Relaxed crystal structures

ZrN (P63/mmc), relaxed in r2SCAN:
{"group": "P6_3/mmc", "cell": {"a": 3.186, "c": 5.486}, "sites": [["Zr", "2c", "1/3", "2/3", 0.25], ["N", "2a", 0, 0, 0]]}

Zr6CN5 (P-31m), relaxed in r2SCAN:
{"group": "P-31m", "cell": {"a": 5.547, "c": 5.506}, "sites": [["Zr", "6k", 0.3337, 0, 0.2468], ["C", "1a", 0, 0, 0], ["N", "1b", 0, 0, 0.5], ["N", "2c", "1/3", "2/3", 0], ["N", "2d", "1/3", "2/3", 0.5]]}

Zr4CN3 (P63/mmc), relaxed in r2SCAN:
{"group": "P6_3/mmc", "cell": {"a": 6.426, "c": 5.504}, "sites": [["Zr", "6h", 0.1666, 0.3332, 0.25], ["Zr", "2d", "1/3", "2/3", 0.75], ["C", "2a", 0, 0, 0], ["N", "6g", 0.5, 0, 0]]}

ZrN (R-3m), relaxed in r2SCAN:
{"group": "R-3m", "cell": {"a": 3.204, "c": 24.438}, "sites": [["Zr", "3a", 0, 0, 0], ["Zr", "6c", 0, 0, 0.2227], ["N", "3b", 0, 0, 0.5], ["N", "6c", 0, 0, 0.3863]]}

Zr4N3 (P63/mmc), relaxed in PBEsol:
{"group": "P6_3/mmc", "cell": {"a": 6.366, "c": 5.437}, "sites": [["Zr", "6h", 0.1728, 0.3456, 0.25], ["Zr", "2d", "1/3", "2/3", 0.75], ["N", "6g", 0.5, 0, 0]]}

ZrN (P63/mmc), relaxed in PBEsol:
{"group": "P6_3/mmc", "cell": {"a": 3.197, "c": 15.991}, "sites": [["Zr", "2b", 0, 0, 0.25], ["Zr", "4f", "1/3", "2/3", 0.083], ["N", "2a", 0, 0, 0], ["N", "4f", "1/3", "2/3", 0.664]]}

Zr2N (P-3m1), relaxed in r2SCAN:
{"group": "P-3m1", "cell": {"a": 3.28, "c": 5.266}, "sites": [["Zr", "2d", "1/3", "2/3", 0.2412], ["N", "1a", 0, 0, 0]]}
